Relaxed structures: P63/mmc Mg(10-11) on I4/m Nb5Te4(110)

3 cells of Mg(10-11) on 2 of Nb5Te4(110), with [01-1-1] along [001]; the film is strained by +0.1% and −3.2% in the plane and +1.2% along its normal. The learned potential PET-MAD placed the film on the substrate, for up to three pairs of terminations. DFT then relaxed up to 6 Å on each side of the interface, with the rest of the substrate held and the rest of the film rigid, and the same atoms of each slab alone.

The interface (Mg30Nb20Te16), relaxed in r2SCAN+rVV10:
66
Lattice="-7.3693 0 0 1.8423 -7.309 0 0 0 38.4" pbc="T T F"
Te -3.685 -5.65 6.952
Te 0 -5.65 6.952
Te -5.528 -2.497 7.715
Te -1.843 -2.497 7.715
Nb -3.687 -0.382 7.65
Nb -0.002 -0.382 7.65
Nb -5.527 -4.953 9.072
Nb -1.843 -4.953 9.072
Nb -3.685 -7.206 9.594
Nb 0 -7.206 9.594
Nb -3.683 -2.208 9.928
Nb 0.001 -2.208 9.928
Te -3.684 -4.715 11.231
Te 0 -4.715 11.231
Nb -5.527 -6.807 11.736
Nb -1.842 -6.807 11.736
Te -5.527 -1.642 12.016
Te -1.842 -1.642 12.016
Te -5.527 -5.667 14.267
Te -1.842 -5.667 14.267
Nb -5.527 -0.502 14.547
Nb -1.842 -0.502 14.547
Te -0.001 -2.571 15.073
Te -3.688 -2.541 15.218
Nb -3.672 -5.1 16.322
Nb -0.016 -5.073 16.307
Nb -7.353 -0.035 16.768
Nb -3.695 -0.026 16.785
Nb -5.645 -2.285 17.283
Nb -1.71 -2.267 17.266
Te -5.538 -4.833 18.483
Te -1.809 -4.796 18.497
Nb -0.012 -6.932 18.935
Nb -3.649 -6.868 19.009
Te -3.705 -1.74 19.294
Te 0.033 -1.689 19.473
Mg -5.718 -6.411 21.394
Mg -3.833 -4.069 21.352
Mg -1.518 -6.07 21.531
Mg -2.022 -1.475 21.667
Mg 0.3 -3.633 21.783
Mg -5.253 -1.111 21.826
Mg -1.967 -3.703 23.845
Mg -3.818 -6.092 23.877
Mg -0.113 -1.232 23.979
Mg 0.413 -5.691 24.231
Mg -5.085 -3.265 24.189
Mg -3.303 -0.766 24.274
Mg -1.907 -5.734 26.408
Mg -0.065 -3.298 26.408
Mg -5.592 -0.861 26.408
Mg -4.99 -5.256 26.786
Mg -3.148 -2.82 26.786
Mg -1.306 -0.383 26.786
Mg 0.044 -5.323 28.859
Mg -5.483 -2.887 28.859
Mg -3.641 -0.451 28.859
Mg -4.898 -7.295 29.235
Mg -3.056 -4.859 29.235
Mg -1.214 -2.422 29.235
Mg -5.372 -4.913 31.347
Mg -3.53 -2.477 31.347
Mg -1.688 -0.04 31.347
Mg -2.95 -6.93 31.657
Mg -1.107 -4.493 31.657
Mg -6.634 -2.057 31.657

The strained slab of P63/mmc Mg(10-11) alone (Mg30), relaxed in r2SCAN+rVV10:
30
Lattice="-7.3693 0 0 1.8423 -7.309 0 0 0 24" pbc="T T F"
Mg 1.631 -6.512 6.819
Mg -3.896 -4.076 6.818
Mg -2.054 -1.639 6.818
Mg -1.468 -6.103 7.104
Mg 0.374 -3.667 7.104
Mg -5.153 -1.23 7.103
Mg -3.789 -6.152 9.263
Mg -1.946 -3.716 9.264
Mg -0.104 -1.279 9.264
Mg 0.464 -5.7 9.664
Mg -5.063 -3.263 9.663
Mg -3.221 -0.827 9.663
Mg -1.871 -5.767 11.813
Mg -0.029 -3.331 11.813
Mg -5.556 -0.894 11.813
Mg -4.954 -5.289 12.191
Mg -3.111 -2.853 12.191
Mg -1.269 -0.416 12.191
Mg 0.08 -5.356 14.264
Mg -5.447 -2.92 14.264
Mg -3.604 -0.484 14.264
Mg -3.019 -4.892 14.641
Mg -1.177 -2.455 14.641
Mg -6.704 -0.019 14.641
Mg -5.336 -4.946 16.752
Mg -3.494 -2.51 16.752
Mg -1.651 -0.073 16.752
Mg -2.913 -6.963 17.063
Mg -1.071 -4.526 17.063
Mg -6.598 -2.09 17.063
